Relaxed structures from a DFT study of these cases:
- Mo(CO)6 adsorbed on a full inhibitor layer of ethanol (bound by EtOH + OH* → C2H5O* + H2O; 5.4 per nm²), less one molecule per cell, on amorphous Al2O3 with 7.2 OH per nm²
- the reaction [C2H5O]* + Mo(CO)6 → [C2H5O]Mo(CO)5* + CO at a full inhibitor layer of ethanol (bound by EtOH + OH* → C2H5O* + H2O; 5.4 per nm²), less one molecule per cell, on amorphous Al2O3 with 7.2 OH per nm²
- the reaction Mo(CO)6 → Mo(CO)5* + CO at a full inhibitor layer of ethanol (bound by EtOH + OH* → C2H5O* + H2O; 5.4 per nm²), less one molecule per cell, on amorphous Al2O3 with 7.2 OH per nm²
- the reaction Mo(CO)6 → Mo(CO)5* + CO at a full inhibitor layer of ethanol (bound by EtOH + OH* → C2H5O* + H2O; 5.4 per nm²) on amorphous Al2O3 with 7.2 OH per nm²
- the reaction [C2H5O]* + Mo(CO)6 → [C2H5O]Mo(CO)5* + CO at a full inhibitor layer of ethanol (bound by EtOH + OH* → C2H5O* + H2O; 5.4 per nm²) on amorphous Al2O3 with 7.2 OH per nm²
- Mo(CO)6 adsorbed on a full inhibitor layer of ethanol (bound by EtOH + OH* → C2H5O* + H2O; 5.4 per nm²) on amorphous Al2O3 with 7.2 OH per nm²

They can include metastable forms and reference structures, such as a clean host or a free molecule. Learned potentials proposed many of the starting structures, and made any amorphous part.

A slab (Al36C18H38MoO67), relaxed in r2SCAN+rVV10 with the first 52 atoms held:
160
Lattice="10.3634 0 0 -0.0736 10.699 0 0 0 32.5" pbc="T T F"
H 0.559 4.656 6
H 9.607 0.713 6.199
H 5.632 10.403 6.731
O 0.467 5.129 6.829
O 9.748 10.666 6.761
H 9.216 6.821 7.071
O 5.081 10.394 7.52
H 5.85 3.325 7.611
H 1.074 0.032 7.696
O 8.667 6.339 7.703
O 9.895 2.857 7.856
O 7.309 9.059 7.923
O 7.394 1.112 8.008
O 5.21 2.731 8.013
O 2.407 3.369 8.13
Al 9.449 4.684 8.081
Al 1.776 5.05 8.104
O 2.843 6.349 8.106
Al 8.641 10.293 8.097
O 1.708 0.529 8.281
Al 1.059 2.227 8.485
Al 5.694 1.061 8.626
O 7.882 4.029 8.639
O 9.609 8.793 8.656
Al 8.473 2.212 8.85
Al 5.698 9.097 8.78
Al 8.071 7.672 8.858
O 3.776 9.044 9.201
Al 3.864 3.176 9.336
O 0.419 4.942 9.326
O 9.387 0.712 9.424
Al 3.141 7.388 9.432
O 4.031 1.361 9.509
O 6.329 7.542 9.528
Al 2.936 10.63 9.5
O 5.972 10.427 9.972
Al 6.879 4.149 10.114
O 0.801 2.328 10.245
O 5.134 4.168 10.174
Al 10.305 8.272 10.16
O 1.593 7.613 10.329
O 9.011 7.104 10.36
O 7.605 2.534 10.503
O 2.728 4.054 10.619
Al 0.226 0.58 10.739
O 4.096 6.629 10.674
Al 0.954 4.024 10.781
O 1.936 10.629 10.955
O 7.274 5.504 11.122
Al 5.875 6.843 11.183
O 9.971 9.604 11.252
Al 4.009 4.947 11.604
Al 5.877 10.117 11.642
Al 8.895 5.927 11.7
O 10.084 4.573 11.962
Al 8 1.816 12.098
Al 2.002 7.275 12.081
O 9.716 1.3 12.197
O 6.369 8.455 12.206
O 4.38 10.56 12.496
O 6.867 0.545 12.6
O 2.486 5.641 12.585
O 5.229 5.97 12.619
O 0.299 7.44 12.674
Al 2.549 10.417 12.684
O 4.495 3.584 12.765
Al 10.113 9.151 12.903
O 2.751 8.544 13.058
O 7.582 3.118 13.174
O 2.284 1.475 13.295
O 8.643 5.945 13.508
O 0.9 10.258 13.53
Al 0.362 1.248 13.717
Al 3.515 2.552 13.767
Al 5.997 3.347 13.801
Al 9.734 4.374 13.849
Al 7.089 8.526 13.893
Al 5.384 0.24 14.031
O 8.837 8.615 13.953
O 0.141 2.887 14.337
Al 2.279 5.402 14.316
Al 5.127 6.169 14.319
Al 9.964 7.071 14.447
O 5.05 1.914 14.485
O 0.59 5.543 14.59
O 6.495 7.149 14.785
O 6.626 9.99 14.827
O 2.88 3.813 14.898
O 6.015 4.731 14.923
O 3.49 6.605 14.884
Al 2.849 8.38 14.925
O 3.89 10.019 14.895
O 9.423 0.817 14.956
Al 7.632 5.633 15.06
O 0.984 8.081 15.184
O 8.635 4.187 15.364
Al 8.083 0.008 15.732
Al 9.218 2.521 15.711
O 8.844 6.769 15.884
H 3.902 10.095 15.867
H 0.746 8.608 15.957
O 7.549 1.68 16.239
H 2.494 2.237 16.194
C 2.483 3.331 16.229
H 1.449 3.623 16.394
O 3.05 8.655 16.676
H 4.95 1.252 16.954
H 4.456 3.595 17.051
O 8.417 9.706 17.071
O 10.059 2.477 17.241
C 9.223 6.56 17.241
C 3.424 3.866 17.274
H 3.36 4.953 17.337
H 9.863 5.677 17.296
H 6.604 3.065 17.413
H 2.247 6.875 17.369
C 6.903 2.012 17.468
H 0.049 9.347 17.522
H 4.745 6.807 17.62
H 9.795 7.425 17.58
C 5.705 1.126 17.732
H 7.387 5.537 17.743
C 2.813 7.758 17.718
H 6.004 0.074 17.783
H 9.965 0.306 17.768
C 9.558 9.965 17.863
H 7.364 7.301 18.01
C 7.977 6.401 18.081
O 2.43 0.381 18.219
H 3.151 3.455 18.249
H 7.628 1.913 18.284
C 10.007 3.335 18.339
H 0.425 4.113 18.263
H 9.049 3.874 18.387
C 4.118 7.317 18.356
H 2.173 8.235 18.479
H 5.252 1.396 18.689
H 4.673 8.19 18.705
H 8.227 6.219 19.129
H 3.952 6.643 19.201
C 2.669 0.168 19.313
C 9.291 9.643 19.319
H 8.971 8.607 19.446
H 0.826 2.088 19.633
C 10.219 2.586 19.641
H 8.5 10.284 19.713
H 9.453 1.821 19.786
H 10.193 9.803 19.917
H 10.191 3.27 20.494
O 6.041 9.645 20.623
C 4.974 9.995 20.829
O 4.097 2.964 21.241
C 3.764 1.872 21.284
O 2.045 7.587 21.265
C 2.425 8.663 21.274
Mo 3.076 10.615 21.306
C 1.277 0.491 21.937
O 0.256 0.79 22.349
C 3.604 10.45 23.28
O 3.908 10.367 24.377

A slab (Al36C18H38MoO67), relaxed in r2SCAN+rVV10 with the first 52 atoms held:
160
Lattice="10.3634 0 0 -0.0736 10.699 0 0 0 32.5" pbc="T T F"
H 0.559 4.656 6
H 9.607 0.713 6.199
H 5.632 10.403 6.731
O 0.467 5.129 6.829
O 9.748 10.666 6.761
H 9.216 6.821 7.071
O 5.081 10.394 7.52
H 5.85 3.325 7.611
H 1.074 0.032 7.696
O 8.667 6.339 7.703
O 9.895 2.857 7.856
O 7.309 9.059 7.923
O 7.394 1.112 8.008
O 5.21 2.731 8.013
O 2.407 3.369 8.13
Al 9.449 4.684 8.081
Al 1.776 5.05 8.104
O 2.843 6.349 8.106
Al 8.641 10.293 8.097
O 1.708 0.529 8.281
Al 1.059 2.227 8.485
Al 5.694 1.061 8.626
O 7.882 4.029 8.639
O 9.609 8.793 8.656
Al 8.473 2.212 8.85
Al 5.698 9.097 8.78
Al 8.071 7.672 8.858
O 3.776 9.044 9.201
Al 3.864 3.176 9.336
O 0.419 4.942 9.326
O 9.387 0.712 9.424
Al 3.141 7.388 9.432
O 4.031 1.361 9.509
O 6.329 7.542 9.528
Al 2.936 10.63 9.5
O 5.972 10.427 9.972
Al 6.879 4.149 10.114
O 0.801 2.328 10.245
O 5.134 4.168 10.174
Al 10.305 8.272 10.16
O 1.593 7.613 10.329
O 9.011 7.104 10.36
O 7.605 2.534 10.503
O 2.728 4.054 10.619
Al 0.226 0.58 10.739
O 4.096 6.629 10.674
Al 0.954 4.024 10.781
O 1.936 10.629 10.955
O 7.274 5.504 11.122
Al 5.875 6.843 11.183
O 9.971 9.604 11.252
Al 4.009 4.947 11.604
Al 5.879 10.115 11.639
Al 8.896 5.927 11.699
O 10.085 4.573 11.962
Al 8.002 1.816 12.098
Al 2.002 7.271 12.082
O 9.716 1.297 12.2
O 6.369 8.456 12.209
O 4.382 10.563 12.485
O 6.869 0.542 12.602
O 2.49 5.639 12.595
O 5.228 5.971 12.62
O 0.298 7.436 12.671
Al 2.551 10.42 12.685
O 4.498 3.58 12.752
Al 10.116 9.149 12.903
O 2.751 8.544 13.053
O 7.585 3.124 13.166
O 2.283 1.477 13.294
O 8.642 5.944 13.507
O 0.9 10.257 13.534
Al 0.359 1.246 13.725
Al 3.518 2.553 13.758
Al 5.998 3.355 13.787
Al 9.732 4.372 13.848
Al 7.09 8.532 13.898
Al 5.39 0.244 14.019
O 8.838 8.612 13.951
O 0.138 2.886 14.338
Al 2.28 5.401 14.328
Al 5.124 6.176 14.32
Al 9.962 7.067 14.445
O 5.058 1.918 14.473
O 0.588 5.539 14.593
O 6.494 7.152 14.786
O 6.624 9.994 14.836
O 2.901 3.815 14.901
O 6.012 4.734 14.916
O 3.489 6.614 14.892
Al 2.843 8.389 14.919
O 3.884 10.037 14.873
O 9.422 0.817 14.971
Al 7.63 5.636 15.057
O 0.983 8.075 15.178
O 8.629 4.187 15.364
Al 8.077 0.013 15.75
Al 9.215 2.525 15.714
H 3.872 10.127 15.845
O 8.843 6.767 15.886
H 0.739 8.622 15.936
O 7.545 1.692 16.224
H 2.88 2.233 16.238
C 2.589 3.289 16.24
H 1.511 3.325 16.375
O 3.028 8.715 16.662
H 5.618 2.02 16.848
H 4.42 4.043 17.098
O 8.444 9.698 17.072
C 6.637 2.173 17.215
O 10.09 2.474 17.222
C 9.238 6.534 17.234
H 6.79 3.254 17.301
C 3.347 4.052 17.293
H 3.013 5.089 17.341
H 9.859 5.637 17.268
H 0.096 9.348 17.433
H 2.191 7.001 17.464
H 4.704 6.838 17.557
H 9.834 7.383 17.573
H 10.01 0.295 17.736
C 2.818 7.865 17.746
H 7.396 5.534 17.758
C 9.615 9.949 17.823
H 7.401 7.296 18.037
C 8.003 6.388 18.093
H 0.431 4.15 18.195
O 3.256 0.52 18.304
C 10.114 3.293 18.348
H 3.16 3.597 18.269
C 4.141 7.382 18.319
H 6.649 0.422 18.481
H 2.25 8.399 18.525
C 6.826 1.497 18.555
H 9.122 3.73 18.556
H 4.749 8.238 18.624
H 7.841 1.647 18.925
H 8.267 6.196 19.135
H 3.998 6.725 19.181
H 6.126 1.921 19.281
C 9.429 9.591 19.284
C 3.308 0.225 19.406
H 1.224 2.119 19.385
H 9.12 8.552 19.406
C 0.228 2.53 19.569
H 8.665 10.22 19.744
H 9.926 1.695 19.798
H 0.004 9.739 19.828
H 0.276 3.182 20.445
O 6.36 9.295 20.878
C 5.327 9.751 21.044
O 2.179 7.598 21.212
C 2.65 8.637 21.26
Mo 3.46 10.521 21.417
C 4.276 1.726 21.594
O 4.67 2.794 21.683
C 1.657 0.497 21.921
O 0.624 0.831 22.272
C 3.812 10.214 23.412
O 4.026 10.058 24.523

A slab (Al36C18H38MoO67), relaxed in r2SCAN+rVV10 with the first 52 atoms held:
160
Lattice="10.3634 0 0 -0.0736 10.699 0 0 0 32.5" pbc="T T F"
H 0.559 4.656 6
H 9.607 0.713 6.199
H 5.632 10.403 6.731
O 0.467 5.129 6.829
O 9.748 10.666 6.761
H 9.216 6.821 7.071
O 5.081 10.394 7.52
H 5.85 3.325 7.611
H 1.074 0.032 7.696
O 8.667 6.339 7.703
O 9.895 2.857 7.856
O 7.309 9.059 7.923
O 7.394 1.112 8.008
O 5.21 2.731 8.013
O 2.407 3.369 8.13
Al 9.449 4.684 8.081
Al 1.776 5.05 8.104
O 2.843 6.349 8.106
Al 8.641 10.293 8.097
O 1.708 0.529 8.281
Al 1.059 2.227 8.485
Al 5.694 1.061 8.626
O 7.882 4.029 8.639
O 9.609 8.793 8.656
Al 8.473 2.212 8.85
Al 5.698 9.097 8.78
Al 8.071 7.672 8.858
O 3.776 9.044 9.201
Al 3.864 3.176 9.336
O 0.419 4.942 9.326
O 9.387 0.712 9.424
Al 3.141 7.388 9.432
O 4.031 1.361 9.509
O 6.329 7.542 9.528
Al 2.936 10.63 9.5
O 5.972 10.427 9.972
Al 6.879 4.149 10.114
O 0.801 2.328 10.245
O 5.134 4.168 10.174
Al 10.305 8.272 10.16
O 1.593 7.613 10.329
O 9.011 7.104 10.36
O 7.605 2.534 10.503
O 2.728 4.054 10.619
Al 0.226 0.58 10.739
O 4.096 6.629 10.674
Al 0.954 4.024 10.781
O 1.936 10.629 10.955
O 7.274 5.504 11.122
Al 5.875 6.843 11.183
O 9.971 9.604 11.252
Al 4.009 4.947 11.604
Al 5.878 10.116 11.641
Al 8.896 5.925 11.701
O 10.086 4.57 11.965
Al 8.001 1.816 12.096
Al 2 7.276 12.083
O 9.718 1.302 12.2
O 6.371 8.454 12.207
O 4.379 10.558 12.493
O 6.868 0.545 12.596
O 2.486 5.642 12.585
O 5.227 5.971 12.62
O 4.5 3.577 12.746
O 0.297 7.439 12.676
Al 2.547 10.417 12.686
Al 10.112 9.149 12.905
O 2.745 8.545 13.062
O 7.582 3.121 13.163
O 2.285 1.474 13.293
O 8.644 5.943 13.508
O 0.896 10.259 13.535
Al 0.362 1.251 13.724
Al 3.518 2.553 13.753
Al 5.997 3.352 13.785
Al 9.736 4.367 13.854
Al 7.089 8.526 13.894
Al 5.383 0.242 14.025
O 8.838 8.612 13.961
Al 2.278 5.405 14.316
Al 5.123 6.174 14.32
O 0.154 2.887 14.356
O 5.055 1.918 14.474
Al 9.961 7.067 14.454
O 0.589 5.543 14.592
O 6.496 7.149 14.786
O 6.626 9.994 14.821
O 2.898 3.823 14.878
O 6.011 4.731 14.912
O 3.487 6.612 14.886
Al 2.844 8.385 14.932
O 3.889 10.023 14.892
O 9.42 0.825 14.965
Al 7.629 5.627 15.053
O 0.975 8.084 15.196
O 8.622 4.174 15.353
Al 8.081 0.006 15.732
Al 9.235 2.528 15.738
O 8.846 6.744 15.896
H 0.719 8.642 15.941
H 3.898 10.107 15.863
H 2.664 2.261 16.218
C 2.605 3.354 16.241
O 7.575 1.666 16.293
H 1.571 3.599 16.473
O 3.054 8.666 16.679
H 4.917 1.281 16.853
H 4.621 3.739 16.882
O 8.392 9.675 17.054
O 10.137 2.582 17.232
C 3.6 3.944 17.204
C 9.232 6.475 17.241
H 3.475 5.026 17.28
H 9.824 5.555 17.262
H 2.238 6.895 17.377
C 6.861 1.968 17.493
H 6.59 3.028 17.462
H 9.852 7.3 17.599
H 5.897 0.043 17.687
C 5.63 1.104 17.659
C 2.759 7.801 17.734
H 9.865 0.315 17.826
H 7.367 5.509 17.751
H 4.714 6.896 17.807
H -0.06 9.335 17.77
O 2.284 0.499 17.997
H 7.402 7.27 18.026
C 9.429 9.985 17.96
C 7.986 6.351 18.09
H 3.449 3.521 18.197
H 7.525 1.82 18.349
H 2.059 8.29 18.432
C 9.805 3.048 18.506
H 8.95 3.742 18.475
C 4.021 7.408 18.479
H 5.139 1.35 18.604
H 0.946 4.613 18.596
H 4.53 8.301 18.849
C 2.461 0.415 19.12
H 8.239 6.156 19.135
H 9.495 2.209 19.152
C 0.613 3.748 19.175
H 1.458 3.062 19.267
H 3.803 6.75 19.325
C 8.97 9.775 19.389
H 8.619 8.752 19.539
H 8.146 10.45 19.628
H 9.784 9.966 20.091
H 0.34 4.09 20.176
O 5.68 9.88 20.789
C 4.614 10.278 20.888
O 4.014 3.283 21.006
C 3.573 2.23 21.071
Mo 2.798 0.334 21.157
O 1.548 8.057 21.248
C 1.964 9.119 21.215
C 0.939 1.129 21.541
O 10.288 1.584 21.795
C 3.124 0.284 23.181
O 3.305 0.254 24.307

A slab (Al36C12H38O61), relaxed in r2SCAN+rVV10 with the first 52 atoms held:
147
Lattice="10.3634 0 0 -0.0736 10.699 0 0 0 27.5" pbc="T T F"
H 0.559 4.656 6
H 9.607 0.713 6.199
H 5.632 10.403 6.731
O 0.467 5.129 6.829
O 9.748 10.666 6.761
H 9.216 6.821 7.071
O 5.081 10.394 7.52
H 5.85 3.325 7.611
H 1.074 0.032 7.696
O 8.667 6.339 7.703
O 9.895 2.857 7.856
O 7.309 9.059 7.923
O 7.394 1.112 8.008
O 5.21 2.731 8.013
O 2.407 3.369 8.13
Al 9.449 4.684 8.081
Al 1.776 5.05 8.104
O 2.843 6.349 8.106
Al 8.641 10.293 8.097
O 1.708 0.529 8.281
Al 1.059 2.227 8.485
Al 5.694 1.061 8.626
O 7.882 4.029 8.639
O 9.609 8.793 8.656
Al 8.473 2.212 8.85
Al 5.698 9.097 8.78
Al 8.071 7.672 8.858
O 3.776 9.044 9.201
Al 3.864 3.176 9.336
O 0.419 4.942 9.326
O 9.387 0.712 9.424
Al 3.141 7.388 9.432
O 4.031 1.361 9.509
O 6.329 7.542 9.528
Al 2.936 10.63 9.5
O 5.972 10.427 9.972
Al 6.879 4.149 10.114
O 0.801 2.328 10.245
O 5.134 4.168 10.174
Al 10.305 8.272 10.16
O 1.593 7.613 10.329
O 9.011 7.104 10.36
O 7.605 2.534 10.503
O 2.728 4.054 10.619
Al 0.226 0.58 10.739
O 4.096 6.629 10.674
Al 0.954 4.024 10.781
O 1.936 10.629 10.955
O 7.274 5.504 11.122
Al 5.875 6.843 11.183
O 9.971 9.604 11.252
Al 4.009 4.947 11.604
Al 5.876 10.115 11.64
Al 8.898 5.925 11.701
O 10.086 4.569 11.965
Al 8.002 1.815 12.096
Al 2.001 7.276 12.083
O 9.719 1.304 12.198
O 6.37 8.453 12.206
O 4.38 10.56 12.492
O 6.867 0.544 12.596
O 2.491 5.644 12.591
O 5.227 5.974 12.622
O 4.498 3.578 12.747
O 0.295 7.435 12.672
Al 2.549 10.418 12.681
Al 10.115 9.146 12.905
O 2.743 8.548 13.06
O 7.582 3.121 13.163
O 2.287 1.474 13.295
O 8.643 5.94 13.509
O 0.898 10.26 13.533
Al 0.363 1.251 13.721
Al 3.518 2.554 13.757
Al 5.997 3.352 13.784
Al 9.738 4.364 13.854
Al 7.09 8.524 13.892
Al 5.392 0.241 14.024
O 8.839 8.607 13.958
Al 2.279 5.41 14.323
Al 5.123 6.178 14.322
O 0.156 2.885 14.356
O 5.057 1.917 14.473
Al 9.957 7.064 14.452
O 0.589 5.54 14.593
O 6.5 7.147 14.788
O 6.635 9.99 14.82
O 2.901 3.825 14.887
O 6.009 4.732 14.912
O 3.488 6.624 14.896
Al 2.835 8.395 14.932
O 3.914 10.006 14.891
O 9.418 0.824 14.954
Al 7.629 5.622 15.054
O 0.969 8.079 15.185
O 8.619 4.166 15.352
Al 9.231 2.52 15.735
Al 8.02 10.691 15.73
O 8.849 6.735 15.899
H 0.729 8.621 15.947
H 3.931 10.076 15.864
O 7.578 1.647 16.298
H 2.676 2.278 16.25
C 2.615 3.372 16.257
H 1.581 3.619 16.49
O 2.986 8.725 16.684
H 4.907 1.239 16.829
H 4.632 3.76 16.887
O 8.437 9.654 17.038
O 10.143 2.565 17.224
C 3.614 3.978 17.207
C 9.247 6.46 17.24
H 3.495 5.061 17.256
H 9.841 5.539 17.253
H 2.269 6.923 17.408
C 6.841 1.931 17.489
H 6.555 2.988 17.461
C 5.621 1.044 17.63
H 9.869 7.285 17.595
H 5.835 10.688 17.612
H 4.778 7.012 17.67
C 2.786 7.839 17.747
H -0.006 9.333 17.741
H 9.908 0.31 17.789
H 7.386 5.493 17.757
C 9.481 9.979 17.933
H 7.424 7.252 18.041
C 8.008 6.332 18.097
H 3.461 3.576 18.209
H 7.496 1.788 18.353
C 4.106 7.469 18.402
C 9.808 2.998 18.508
H 8.977 3.721 18.488
H 2.125 8.302 18.495
H 5.125 1.237 18.583
H 1.002 4.499 18.661
H 4.596 8.365 18.788
H 9.463 2.149 19.123
H 8.267 6.133 19.139
C 0.634 3.628 19.211
H 3.959 6.769 19.229
H 1.449 2.905 19.29
C 9.042 9.777 19.37
H 8.736 8.743 19.541
H 8.19 10.422 19.599
H 9.854 10.018 20.061
H 0.361 3.951 20.219

A slab (Al36C18H38MoO67), relaxed in r2SCAN+rVV10 with the first 52 atoms held:
160
Lattice="10.3634 0 0 -0.0736 10.699 0 0 0 32.5" pbc="T T F"
H 0.559 4.656 6
H 9.607 0.713 6.199
H 5.632 10.403 6.731
O 0.467 5.129 6.829
O 9.748 10.666 6.761
H 9.216 6.821 7.071
O 5.081 10.394 7.52
H 5.85 3.325 7.611
H 1.074 0.032 7.696
O 8.667 6.339 7.703
O 9.895 2.857 7.856
O 7.309 9.059 7.923
O 7.394 1.112 8.008
O 5.21 2.731 8.013
O 2.407 3.369 8.13
Al 9.449 4.684 8.081
Al 1.776 5.05 8.104
O 2.843 6.349 8.106
Al 8.641 10.293 8.097
O 1.708 0.529 8.281
Al 1.059 2.227 8.485
Al 5.694 1.061 8.626
O 7.882 4.029 8.639
O 9.609 8.793 8.656
Al 8.473 2.212 8.85
Al 5.698 9.097 8.78
Al 8.071 7.672 8.858
O 3.776 9.044 9.201
Al 3.864 3.176 9.336
O 0.419 4.942 9.326
O 9.387 0.712 9.424
Al 3.141 7.388 9.432
O 4.031 1.361 9.509
O 6.329 7.542 9.528
Al 2.936 10.63 9.5
O 5.972 10.427 9.972
Al 6.879 4.149 10.114
O 0.801 2.328 10.245
O 5.134 4.168 10.174
Al 10.305 8.272 10.16
O 1.593 7.613 10.329
O 9.011 7.104 10.36
O 7.605 2.534 10.503
O 2.728 4.054 10.619
Al 0.226 0.58 10.739
O 4.096 6.629 10.674
Al 0.954 4.024 10.781
O 1.936 10.629 10.955
O 7.274 5.504 11.122
Al 5.875 6.843 11.183
O 9.971 9.604 11.252
Al 4.009 4.947 11.604
Al 5.871 10.069 11.638
Al 8.891 5.926 11.711
O 10.082 4.571 11.968
Al 8.094 1.858 12.069
Al 2.058 7.32 12.089
O 9.775 1.279 12.228
O 6.404 8.443 12.206
O 7.01 0.514 12.491
O 2.515 5.656 12.584
O 5.237 5.966 12.639
O 4.468 3.574 12.749
O 2.917 8.624 12.742
Al 2.588 10.34 12.682
O 4.508 10.636 12.692
O 0.36 7.469 12.759
Al 10.106 9.146 12.893
O 7.549 3.105 13.143
O 2.323 1.369 13.378
O 8.656 5.97 13.516
O 0.91 10.166 13.633
Al 5.819 0.531 13.841
Al 0.379 1.188 13.799
Al 3.552 2.487 13.774
Al 5.991 3.479 13.752
Al 9.747 4.386 13.873
Al 7.105 8.546 13.906
O 8.855 8.637 13.988
O 0.104 2.86 14.324
Al 2.294 5.32 14.278
Al 5.111 6.233 14.339
O 5.152 1.988 14.474
Al 10.032 7.086 14.508
O 0.618 5.532 14.605
O 6.477 7.209 14.823
O 6.615 10.041 14.809
O 2.878 3.734 14.866
O 6.027 4.797 14.918
O 9.399 0.798 15.008
O 3.48 6.458 15.025
Al 7.649 5.676 15.084
H 1.169 8.925 15.074
O 8.622 4.201 15.343
O 1.082 8.02 15.445
Al 9.187 2.54 15.748
Al 8.06 0.026 15.824
O 8.868 6.784 15.886
H 1.431 2.836 16.053
O 7.526 1.71 16.193
C 2.33 3.416 16.202
Al 2.599 7.44 16.269
O 1.353 0.297 16.573
H 3.642 1.749 16.62
H 5.907 2.875 16.592
H 2.052 4.373 16.64
H 4.495 8.876 16.726
O 3.552 8.779 16.882
C 6.52 2.147 17.115
C 3.301 2.683 17.07
H 4.728 5.264 17.245
O 8.076 9.721 17.195
O 9.989 2.503 17.283
H 4.166 3.282 17.338
C 9.198 6.764 17.282
H 5.888 1.285 17.352
H 9.915 5.962 17.466
O 2.186 6.316 17.495
H 9.673 7.715 17.513
C 1.685 10.571 17.556
H 7.409 5.672 17.79
H 7.271 7.446 17.904
H 2.772 2.425 17.987
H 0.719 4.093 18.017
H 7.66 3.652 18.114
C 7.929 6.595 18.078
H 4.847 6.824 18.075
C 4.497 5.794 18.172
C 10.283 3.4 18.314
H 9.177 0.413 18.354
C 7.081 2.768 18.366
C 8.682 10.1 18.425
C 3.013 5.745 18.491
H 9.427 4.047 18.551
H 2.704 4.705 18.645
H 9.523 9.428 18.626
H 7.725 2.083 18.917
H 6.26 3.069 19.016
H 5.073 5.335 18.979
Mo 2.764 9.602 18.993
H 8.142 6.519 19.146
C 4.07 0.475 19.289
H 1.19 2.019 19.388
H 2.835 6.249 19.447
C 1.336 8.191 19.38
H 6.843 10.68 19.397
C 0.334 2.67 19.576
C 7.694 10.019 19.57
O 4.632 1.393 19.701
H 7.318 9.003 19.693
O 0.522 7.521 19.833
H 9.888 2.041 19.953
C 4.105 8.511 20.084
H 0.608 3.379 20.361
H 8.172 10.317 20.507
C 1.925 10.369 20.579
O 4.869 7.905 20.683
O 1.495 0.12 21.514
C 4.737 0.113 22.634
O 4.397 1.105 23.043

A slab (Al36C17H38MoO66), relaxed in r2SCAN+rVV10 with the first 52 atoms held:
158
Lattice="10.3634 0 0 -0.0736 10.699 0 0 0 32.5" pbc="T T F"
H 0.559 4.656 6
H 9.607 0.713 6.199
H 5.632 10.403 6.731
O 0.467 5.129 6.829
O 9.748 10.666 6.761
H 9.216 6.821 7.071
O 5.081 10.394 7.52
H 5.85 3.325 7.611
H 1.074 0.032 7.696
O 8.667 6.339 7.703
O 9.895 2.857 7.856
O 7.309 9.059 7.923
O 7.394 1.112 8.008
O 5.21 2.731 8.013
O 2.407 3.369 8.13
Al 9.449 4.684 8.081
Al 1.776 5.05 8.104
O 2.843 6.349 8.106
Al 8.641 10.293 8.097
O 1.708 0.529 8.281
Al 1.059 2.227 8.485
Al 5.694 1.061 8.626
O 7.882 4.029 8.639
O 9.609 8.793 8.656
Al 8.473 2.212 8.85
Al 5.698 9.097 8.78
Al 8.071 7.672 8.858
O 3.776 9.044 9.201
Al 3.864 3.176 9.336
O 0.419 4.942 9.326
O 9.387 0.712 9.424
Al 3.141 7.388 9.432
O 4.031 1.361 9.509
O 6.329 7.542 9.528
Al 2.936 10.63 9.5
O 5.972 10.427 9.972
Al 6.879 4.149 10.114
O 0.801 2.328 10.245
O 5.134 4.168 10.174
Al 10.305 8.272 10.16
O 1.593 7.613 10.329
O 9.011 7.104 10.36
O 7.605 2.534 10.503
O 2.728 4.054 10.619
Al 0.226 0.58 10.739
O 4.096 6.629 10.674
Al 0.954 4.024 10.781
O 1.936 10.629 10.955
O 7.274 5.504 11.122
Al 5.875 6.843 11.183
O 9.971 9.604 11.252
Al 4.009 4.947 11.604
Al 5.872 10.069 11.638
Al 8.891 5.926 11.711
O 10.082 4.571 11.968
Al 8.094 1.858 12.069
Al 2.058 7.321 12.089
O 9.775 1.279 12.229
O 6.404 8.443 12.206
O 7.011 0.514 12.491
O 2.516 5.656 12.584
O 5.237 5.965 12.639
O 4.468 3.573 12.749
O 2.918 8.623 12.742
Al 2.588 10.34 12.682
O 4.508 10.636 12.691
O 0.361 7.47 12.76
Al 10.107 9.146 12.893
O 7.549 3.105 13.142
O 2.324 1.369 13.378
O 8.656 5.971 13.515
O 0.911 10.166 13.632
Al 5.819 0.531 13.841
Al 0.381 1.188 13.8
Al 3.552 2.486 13.774
Al 5.99 3.48 13.751
Al 9.747 4.387 13.873
Al 7.105 8.546 13.906
O 8.855 8.637 13.988
O 0.106 2.861 14.325
Al 2.294 5.319 14.278
Al 5.109 6.233 14.339
O 5.154 1.989 14.475
Al 10.033 7.087 14.509
O 0.618 5.532 14.606
O 6.475 7.21 14.822
O 6.616 10.043 14.809
O 2.878 3.734 14.865
O 6.026 4.798 14.917
O 9.401 0.799 15.01
O 3.479 6.456 15.027
Al 7.648 5.676 15.082
H 1.169 8.925 15.077
O 8.622 4.201 15.341
O 1.081 8.021 15.449
Al 9.19 2.542 15.748
Al 8.06 0.027 15.823
O 8.866 6.784 15.884
H 1.438 2.839 16.065
O 7.531 1.712 16.197
C 2.338 3.421 16.206
Al 2.598 7.438 16.272
O 1.376 0.319 16.558
H 3.657 1.759 16.62
H 5.945 2.921 16.595
H 2.062 4.38 16.641
H 4.498 8.87 16.726
O 3.554 8.776 16.879
C 6.524 2.16 17.113
C 3.318 2.695 17.07
O 8.078 9.721 17.195
H 5.86 1.315 17.316
O 9.993 2.51 17.282
H 4.185 3.297 17.323
H 4.735 5.298 17.272
C 9.185 6.751 17.283
H 9.916 5.96 17.463
O 2.183 6.317 17.5
H 9.636 7.707 17.533
C 1.7 10.584 17.54
H 7.409 5.617 17.748
H 7.238 7.387 17.897
H 2.801 2.438 17.994
H 0.732 4.094 18.016
C 7.91 6.543 18.06
H 4.83 6.848 18.124
H 7.706 3.593 18.171
C 4.489 5.814 18.205
H 9.163 0.447 18.328
C 10.294 3.404 18.313
C 7.079 2.732 18.39
C 8.734 10.109 18.397
C 3.002 5.748 18.504
H 9.627 9.489 18.529
H 9.442 4.055 18.553
H 2.701 4.705 18.648
H 7.672 2.008 18.946
H 6.255 3.061 19.022
H 5.06 5.348 19.011
Mo 2.76 9.603 18.984
H 8.111 6.448 19.129
C 4.092 0.453 19.297
H 1.195 2.014 19.381
C 1.321 8.203 19.37
H 2.806 6.246 19.46
H 6.926 10.554 19.49
C 0.343 2.669 19.574
C 7.824 9.942 19.595
O 4.679 1.345 19.729
H 7.517 8.903 19.713
O 0.507 7.536 19.825
H 9.895 2.044 19.95
C 4.078 8.529 20.111
H 0.624 3.374 20.361
H 8.341 10.248 20.509
C 1.921 10.38 20.567
O 4.838 7.959 20.751
O 1.486 0.136 21.496
